Relaxed structures from a DFT study of one Co atom on free-standing monolayer h-BN with a divacancy

They can include metastable forms and reference structures, such as a clean host or a free molecule. Learned potentials proposed many of the starting structures, and made any amorphous part.

A slab (B35CoN35, net moment 1 μB), relaxed in r2SCAN+rVV10:
71
Lattice="14.9964 0 0 -7.4982 12.9873 0 0 0 14" pbc="T T F"
B 4.383 4.692 6.649
N 1.877 6.146 6.618
N 4.378 6.134 6.626
B 0.622 6.863 6.637
B 3.126 6.857 6.616
N 0.617 8.305 6.637
N 3.117 8.294 6.621
B 1.868 9.022 6.639
B 4.369 0.371 6.747
B 6.873 0.364 6.719
N 4.38 1.808 6.717
N 6.88 1.805 6.716
B 3.138 2.535 6.716
B 5.635 2.528 6.699
B 8.137 2.523 6.736
N 0.64 4.004 6.699
N 3.132 3.975 6.662
N 5.632 3.969 6.673
N 8.132 3.966 6.721
B -0.624 4.704 6.717
B 1.885 4.709 6.652
B 6.884 4.687 6.687
B 9.385 4.684 6.737
N -3.125 6.14 6.721
N -0.628 6.147 6.671
N 6.88 6.131 6.676
N 9.378 6.131 6.72
B 8.129 6.848 6.703
B -1.878 6.863 6.692
B 5.629 6.851 6.652
B 10.623 6.858 6.722
N -4.382 8.307 6.729
N -1.884 8.309 6.689
N 5.625 8.292 6.668
N 8.125 8.295 6.723
B -3.132 9.027 6.721
B -0.632 9.027 6.67
B 4.366 9.006 6.658
B 6.875 9.007 6.722
N 4.353 10.436 6.706
N -3.139 10.474 6.743
N -0.636 10.469 6.688
N 1.864 10.462 6.674
B -1.882 11.191 6.72
B 0.618 11.187 6.693
B 3.115 11.181 6.722
N -1.884 12.633 6.726
N 0.622 12.628 6.72
B 9.379 0.358 6.76
N 1.884 1.812 6.789
N 9.384 1.801 6.776
B 10.645 2.515 6.814
B 0.632 2.574 6.813
N -1.867 3.978 6.784
N 10.633 3.965 6.776
B 11.881 4.691 6.76
B 9.364 9.024 6.751
N -5.643 10.482 6.807
N 6.873 10.454 6.795
B -4.382 11.192 6.792
B 5.588 11.158 6.82
N -4.398 12.638 6.805
N 3.123 12.62 6.788
B 11.893 0.342 6.896
B 1.871 0.377 6.877
N 11.893 1.795 6.892
B 13.151 2.522 6.893
B 8.11 11.184 6.878
N -0.578 1.88 6.981
N 5.584 12.553 6.987
Co 14.814 0.111 7.384
